Relaxed structures: R-3m Y2C(0001) on P63/mmc BaAgSb(0001)

7 cells of Y2C(0001) on 4 of BaAgSb(0001), with [1-540] along [11-20]; the film is strained by +1.4% and +1.4% in the plane and −0.8% along its normal. The learned potential PET-MAD placed the film on the substrate, for up to three pairs of terminations. DFT then relaxed up to 6 Å on each side of the interface, with the rest of the substrate held and the rest of the film rigid, and the same atoms of each slab alone.

The strained slab of R-3m Y2C(0001) alone (14 C and 28 Y atoms), relaxed in r2SCAN+rVV10:
42
Lattice="-9.6881 0 0 4.8441 -8.3902 0 0 0 22.4" pbc="T T F"
Y 3.302 -7.228 6.946
Y -2.926 -6.029 6.946
Y 0.534 -4.83 6.946
Y -5.694 -3.632 6.946
Y -2.234 -2.433 6.946
Y -8.462 -1.234 6.946
Y -5.002 -0.036 6.946
C -2.228 -8.028 8.125
C 1.232 -6.829 8.125
C -4.996 -5.631 8.125
C -1.536 -4.432 8.125
C -7.764 -3.233 8.125
C -4.304 -2.035 8.125
C -0.844 -0.836 8.125
Y -4.313 -7.632 9.588
Y -0.853 -6.434 9.588
Y 2.607 -5.235 9.588
Y -3.621 -4.037 9.588
Y -0.161 -2.838 9.588
Y -6.389 -1.639 9.588
Y -2.929 -0.441 9.588
Y -2.277 -8.031 12.879
Y 1.183 -6.833 12.879
Y -5.045 -5.634 12.879
Y -1.585 -4.436 12.879
Y -7.813 -3.237 12.879
Y -4.353 -2.038 12.879
Y -0.893 -0.84 12.879
C -4.354 -7.636 14.261
C -0.894 -6.438 14.261
C 2.566 -5.239 14.261
C -3.662 -4.04 14.261
C -0.202 -2.842 14.261
C -6.43 -1.643 14.261
C -2.97 -0.445 14.261
Y 3.26 -7.235 15.526
Y -2.968 -6.037 15.526
Y 0.492 -4.838 15.526
Y -5.736 -3.639 15.526
Y -2.276 -2.441 15.526
Y -8.504 -1.242 15.526
Y -5.044 -0.043 15.526
